Crystal record: RuCu3Al6 (P3m1)

RuCu3Al6 was built from RhCu3Al6 (P3m1; itself a constructed crystal) by replacing Rh by Ru.

Our DFT code relaxed the cell in r2SCAN, with our DFT code's soft PAW datasets, plane waves to 500 eV, Gaussian smearing of 0.1 eV. A copy was also relaxed with the hybrid HSE06 (our DFT code) and PBEsol (our DFT code).

Computing times, on virtual CPUs of a shared AMD EPYC server
Method | k-points | One run
r2SCAN (our DFT code) | 9×9×3 | 51 s on 1 CPU
PBEsol (our DFT code) | 9×9×3 | 32 s on 1 CPU
LAK (VASP) | 9×9×3 | not given
mBEEF (VASP) | 9×9×3 | not given
HSEsol (our DFT code) | 9×9×3 | 94 s on 4 CPUs
HSE06 (our DFT code) | 9×9×3 | 66 s on 6 CPUs
One run is the wall time to compute the 10-atom cell from scratch, at fixed geometry with those k-points, plus any analysis of its bands, orbitals and charges, which differs between methods.

HSE06 tends to make a metal's bands too wide and its moments too large, so a GGA is often nearer to measurement. The density of states is a broadened average over interpolated bands, and can be 20% or more from the value at the Fermi level itself.

data_RuCu3Al6
_symmetry_space_group_name_H-M 'P3m1'
_symmetry_Int_Tables_number 156
_cell_length_a 4.124
_cell_length_b 4.124
_cell_length_c 10.078
_cell_angle_alpha 90
_cell_angle_beta 90
_cell_angle_gamma 120
loop_
_atom_site_label
_atom_site_fract_x
_atom_site_fract_y
_atom_site_fract_z
Al1 0 0 0.2496
Al2 0 0 0.7531
Al3 0.3333 0.6667 0.3962
Al4 0.3333 0.6667 0.8964
Al5 0.6667 0.3333 0.0487
Al6 0.6667 0.3333 0.5751
Cu1 0 0 0.4976
Cu2 0.3333 0.6667 0.1539
Cu3 0.3333 0.6667 0.6431
Ru1 0 0 0.0012

Property | r2SCAN | HSE06 | PBEsol
Formation energy (eV/atom) | −0.370 | −0.384 | −0.329
Volume per atom (Å³) | 14.84 | 15.01 | 14.77
Bulk modulus (GPa) | 126 | n/a | 124
Density of states at E_F (states/eV per atom) | 0.19 | 0.17 | 0.21
Shear modulus (GPa) | 85 | n/a | 80
Debye temperature from elasticity (K) | 549 | n/a | 533

It has no band gap in r2SCAN. It has none in HSEsol or HSE06 either.

At 0 K, PBEsol finds no imaginary vibration at the zone centre.